Relaxed structures from a DFT study of these cases:
- Mo in place of one Ni atom 0.2 Å below the Al/Ni-terminated NiAl(110) surface
- Mo in place of one Ni atom 2.1 Å below the Al/Ni-terminated NiAl(110) surface
- Mo in place of one Ni atom 4.2 Å below the Al/Ni-terminated NiAl(110) surface

They can include metastable forms, forms that only their symmetry keeps from distorting, and reference structures, such as a clean host or a free molecule. Many lattices were held, and may come from another functional. Learned potentials proposed many of the starting structures, and made any amorphous part.

A slab (36 Al, 1 Mo and 35 Ni atoms), relaxed in rev-vdW-DF2 with the first 24 atoms held:
72
Lattice="8.6358 0 0 -2.8786 8.1419 0 0 0 23.7" pbc="T T F"
Ni 0 0 5.5
Al 6.237 0.678 5.5
Ni 3.838 1.357 5.5
Al 1.439 2.035 5.5
Ni -0.96 2.714 5.5
Al 5.277 3.392 5.5
Ni 2.879 4.071 5.5
Al 0.48 4.75 5.5
Ni -1.919 5.428 5.5
Al 4.318 6.106 5.5
Ni 1.919 6.785 5.5
Al -0.48 7.463 5.5
Al 4.318 0 7.535
Ni 1.919 0.678 7.535
Al -0.48 1.357 7.535
Ni 5.757 2.035 7.535
Al 3.358 2.714 7.535
Ni 0.959 3.392 7.535
Al -1.439 4.071 7.535
Ni 4.798 4.75 7.535
Al 2.399 5.428 7.535
Ni 0 6.106 7.535
Al -2.399 6.785 7.535
Ni 3.838 7.463 7.535
Al 6.239 0.673 9.565
Ni 3.839 1.357 9.563
Al 1.439 2.036 9.576
Ni 7.675 2.714 9.563
Al 5.276 3.398 9.565
Ni 2.875 4.074 9.564
Al 0.48 4.745 9.567
Ni -1.92 5.432 9.559
Al 4.318 6.106 9.571
Ni 1.92 6.781 9.559
Al -0.48 7.468 9.567
Ni -2.875 8.139 9.564
Ni 1.926 0.671 11.627
Al -0.478 1.354 11.591
Ni 5.757 2.035 11.582
Al 3.357 2.717 11.591
Ni 0.953 3.4 11.627
Al -1.436 4.077 11.6
Ni 4.814 4.759 11.613
Al 2.396 5.429 11.606
Ni 0 6.106 11.587
Al -2.396 6.784 11.606
Ni 3.822 7.454 11.613
Al 1.436 8.136 11.6
Ni 8.624 0.007 13.607
Al 6.227 0.676 13.613
Ni 3.841 1.372 13.604
Ni 7.673 2.699 13.604
Al 5.287 3.394 13.613
Ni 2.89 4.064 13.607
Ni -1.917 5.429 13.65
Al 4.318 6.106 13.644
Ni 1.917 6.783 13.65
Al 1.439 2.036 13.653
Al 0.482 4.746 13.653
Al -0.482 7.466 13.653
Ni 5.757 2.035 15.528
Ni 1.902 0.702 15.606
Ni 0.977 3.369 15.606
Ni 4.817 4.719 15.557
Ni 3.819 7.494 15.557
Al 4.343 0.083 15.816
Al 8.151 1.359 15.753
Al 3.364 2.712 15.753
Al 7.171 3.988 15.816
Al 2.488 5.395 15.811
Mo 0 6.106 15.809
Al 6.148 6.817 15.811

A slab (36 Al, 1 Mo and 35 Ni atoms), relaxed in rev-vdW-DF2 with the first 24 atoms held:
72
Lattice="8.6358 0 0 -2.8786 8.1419 0 0 0 23.7" pbc="T T F"
Ni 0 0 5.5
Al 6.237 0.678 5.5
Ni 3.838 1.357 5.5
Al 1.439 2.035 5.5
Ni -0.96 2.714 5.5
Al 5.277 3.392 5.5
Ni 2.879 4.071 5.5
Al 0.48 4.75 5.5
Ni -1.919 5.428 5.5
Al 4.318 6.106 5.5
Ni 1.919 6.785 5.5
Al -0.48 7.463 5.5
Al 4.318 0 7.535
Ni 1.919 0.678 7.535
Al -0.48 1.357 7.535
Ni 5.757 2.035 7.535
Al 3.358 2.714 7.535
Ni 0.959 3.392 7.535
Al -1.439 4.071 7.535
Ni 4.798 4.75 7.535
Al 2.399 5.428 7.535
Ni 0 6.106 7.535
Al -2.399 6.785 7.535
Ni 3.838 7.463 7.535
Ni 2.878 4.071 9.545
Ni 0 0 9.569
Al 6.239 0.684 9.557
Ni 3.835 1.36 9.571
Al 1.44 2.035 9.568
Ni -0.937 2.718 9.587
Al 5.282 3.39 9.567
Al 0.475 4.752 9.567
Ni 6.694 5.424 9.587
Al 4.316 6.107 9.568
Ni 1.921 6.782 9.571
Al -0.482 7.458 9.557
Al 4.318 0 11.602
Ni 1.911 0.652 11.591
Al -0.476 1.356 11.611
Ni 5.769 2.024 11.595
Al 3.361 2.696 11.594
Ni 0.945 3.392 11.611
Al -1.44 4.071 11.612
Ni 4.812 4.75 11.611
Al 2.396 5.446 11.594
Ni -0.013 6.118 11.595
Al 6.233 6.786 11.611
Ni 3.846 7.49 11.591
Ni 3.853 1.312 13.646
Ni 1.904 6.83 13.647
Ni 0 0 13.657
Al 6.244 0.68 13.656
Al 1.406 1.979 13.655
Ni 7.669 2.701 13.651
Al 5.341 3.377 13.666
Mo 2.878 4.071 13.738
Al 0.415 4.765 13.666
Ni -1.912 5.441 13.651
Al 4.352 6.163 13.654
Al -0.487 7.462 13.656
Ni 1.913 0.66 15.609
Ni 5.779 2.025 15.612
Ni 0.945 3.382 15.634
Ni 4.811 4.76 15.634
Ni -0.022 6.116 15.612
Ni 3.844 7.482 15.609
Al 4.317 0 15.818
Al -0.467 1.358 15.825
Al -1.44 4.071 15.841
Al 6.225 6.784 15.826
Al 3.39 2.64 15.9
Al 2.366 5.502 15.901

A slab (36 Al, 1 Mo and 35 Ni atoms), relaxed in rev-vdW-DF2 with the first 24 atoms held:
72
Lattice="8.6358 0 0 -2.8786 8.1419 0 0 0 23.7" pbc="T T F"
Ni 0 0 5.5
Al 6.237 0.678 5.5
Ni 3.838 1.357 5.5
Al 1.439 2.035 5.5
Ni -0.96 2.714 5.5
Al 5.277 3.392 5.5
Ni 2.879 4.071 5.5
Al 0.48 4.75 5.5
Ni -1.919 5.428 5.5
Al 4.318 6.106 5.5
Ni 1.919 6.785 5.5
Al -0.48 7.463 5.5
Al 4.318 0 7.535
Ni 1.919 0.678 7.535
Al -0.48 1.357 7.535
Ni 5.757 2.035 7.535
Al 3.358 2.714 7.535
Ni 0.959 3.392 7.535
Al -1.439 4.071 7.535
Ni 4.798 4.75 7.535
Al 2.399 5.428 7.535
Ni 0 6.106 7.535
Al -2.399 6.785 7.535
Ni 3.838 7.463 7.535
Al 5.291 3.354 9.548
Al 4.304 6.144 9.548
Ni 0.009 0.02 9.555
Al 6.237 0.678 9.576
Ni 3.829 1.337 9.555
Al 1.443 2.035 9.576
Ni -0.939 2.705 9.555
Ni 2.871 4.066 9.566
Al 0.48 4.749 9.573
Ni -1.912 5.432 9.566
Ni 1.898 6.794 9.555
Al -0.484 7.464 9.576
Al 4.311 0.002 11.618
Ni 1.919 0.678 11.639
Al -0.473 1.355 11.618
Ni 5.777 1.989 11.649
Al 3.332 2.662 11.631
Ni 0.938 3.378 11.622
Al -1.385 4.054 11.625
Al 2.344 5.445 11.625
Ni 0.021 6.121 11.622
Al -2.373 6.837 11.631
Ni 3.817 7.51 11.649
Mo 4.797 4.749 11.655
Ni 0.001 0.031 13.682
Al 6.237 0.678 13.707
Ni 3.836 1.326 13.682
Al 1.448 2.039 13.677
Ni -0.944 2.697 13.673
Ni 2.868 4.072 13.698
Al 0.48 4.75 13.672
Ni -1.909 5.426 13.698
Ni 1.903 6.802 13.673
Al -0.489 7.459 13.677
Al 5.287 3.359 13.756
Al 4.308 6.14 13.756
Ni 1.919 0.679 15.61
Ni 5.761 2.016 15.647
Ni 0.977 3.401 15.597
Ni -0.018 6.098 15.597
Ni 3.834 7.482 15.647
Ni 4.798 4.749 15.676
Al -0.469 1.367 15.84
Al 3.358 2.704 15.826
Al -1.425 4.058 15.826
Al 2.385 5.441 15.827
Al -2.399 6.795 15.827
Al 1.428 8.132 15.84
